Relaxed structures from a DFT study of gaseous V(NH2); name: amidovanadium

They can include metastable forms and fragments. An ion may have rearranged or come apart. Learned potentials proposed many of the starting structures.

The neutral form of V(NH2) (2 H, 1 N and 1 V atoms, quintet), relaxed in ωB97X-D3(BJ):
4
pbc="F F F"
V -0.881 0.559 -1.348
N 0.09 -0.057 0.137
H 0.794 0.467 0.643
H -0.003 -0.97 0.567

The cation of V(NH2) (2 H, 1 N and 1 V atoms, charge +1, quartet), relaxed in ωB97X-D3(BJ):
4
pbc="F F F"
V -0.864 0.548 -1.312
N 0.081 -0.052 0.125
H 0.794 0.47 0.628
H -0.011 -0.966 0.559

The anion of V(NH2) (2 H, 1 N and 1 V atoms, charge -1, quartet), relaxed in ωB97X-D3(BJ):
4
pbc="F F F"
V -0.9 0.56 -1.385
N 0.097 -0.06 0.148
H 0.795 0.473 0.655
H 0.008 -0.972 0.582
